Relaxed crystal structures

Zr2CdO (P63/mmc), relaxed in r2SCAN:
{"group": "P6_3/mmc", "cell": {"a": 3.297, "c": 14.773}, "sites": [["Zr", "4f", "1/3", "2/3", 0.0842], ["Cd", "2d", "1/3", "2/3", 0.75], ["O", "2a", 0, 0, 0]]}

Zr2ZnSi2 (Pmmn), relaxed in r2SCAN:
{"group": "Pmmn", "origin": 2, "cell": {"a": 3.818, "b": 3.718, "c": 12.355}, "sites": [["Zr", "2a", 0.25, 0.25, 0.1898], ["Zr", "2b", 0.25, 0.75, 0.4145], ["Si", "2a", 0.25, 0.25, 0.778], ["Si", "2b", 0.25, 0.75, 0.6385], ["Zn", "2b", 0.25, 0.75, 0.0004]]}

Li4Zr4O3 (R-3m), relaxed in r2SCAN:
{"group": "R-3m", "cell": {"a": 3.211, "c": 48.048}, "sites": [["Li", "6c", 0, 0, 0.347], ["Li", "6c", 0, 0, 0.0418], ["Zr", "6c", 0, 0, 0.247], ["Zr", "6c", 0, 0, 0.1389], ["O", "3a", 0, 0, 0], ["O", "6c", 0, 0, 0.3883]]}

Zr5Sb3O (Pnma), relaxed in r2SCAN:
{"group": "Pnma", "cell": {"a": 11.018, "b": 8.819, "c": 7.957}, "sites": [["Zr", "8d", 0.0538, 0.0546, 0.1933], ["Zr", "4c", 0.2519, 0.25, 0.7965], ["Zr", "4c", 0.293, 0.25, 0.3756], ["Zr", "4c", 0.0137, 0.25, 0.5482], ["Sb", "8d", 0.3239, 0.0292, 0.0856], ["Sb", "4c", 0.4971, 0.25, 0.5906], ["O", "4c", 0.1111, 0.25, 0.317]]}

Zr6ZnSb2 (P-62m), relaxed in r2SCAN:
{"group": "P-62m", "cell": {"a": 7.695, "c": 3.855}, "sites": [["Zr", "3f", 0.5955, 0, 0], ["Zr", "3g", 0.2434, 0, 0.5], ["Zn", "1a", 0, 0, 0], ["Sb", "2d", "1/3", "2/3", 0.5]]}

Mg3Zr9O2 (P321), relaxed in r2SCAN:
{"group": "P321", "cell": {"a": 5.609, "c": 10.483}, "sites": [["Zr", "3e", 0.3445, 0, 0], ["Zr", "6g", 0.6664, -0.0006, 0.2447], ["Mg", "3f", 0.3342, 0, 0.5], ["O", "2d", "1/3", "2/3", 0.1236]]}

Mg3Zr12O2 (P-3c1), relaxed in r2SCAN:
{"group": "P-3c1", "cell": {"a": 5.617, "c": 26.124}, "sites": [["Mg", "6f", 0.3331, 0, 0.25], ["Zr", "12g", 0.3323, -0.0058, 0.0491], ["Zr", "12g", 0.6652, -0.0006, 0.1478], ["O", "4d", "1/3", "2/3", 0.0999]]}

Zr2O3 (P-4m2), relaxed in PBEsol:
{"group": "P-4m2", "cell": {"a": 3.121, "c": 5.673}, "sites": [["Zr", "2g", 0, 0.5, 0.2521], ["O", "2g", 0, 0.5, 0.8627], ["O", "1c", 0.5, 0.5, 0.5]]}

ZrO (P-62m), relaxed in PBEsol:
{"group": "P-62m", "cell": {"a": 5.25, "c": 3.163}, "sites": [["Zr", "1b", 0, 0, 0.5], ["Zr", "2c", "1/3", "2/3", 0], ["O", "3g", 0.4066, 0, 0.5]]}

Zr2O2Te (P-3m1), relaxed in r2SCAN:
{"group": "P-3m1", "cell": {"a": 3.774, "c": 6.733}, "sites": [["Te", "1a", 0, 0, 0], ["Zr", "2d", "1/3", "2/3", 0.3212], ["O", "2d", "1/3", "2/3", 0.6428]]}
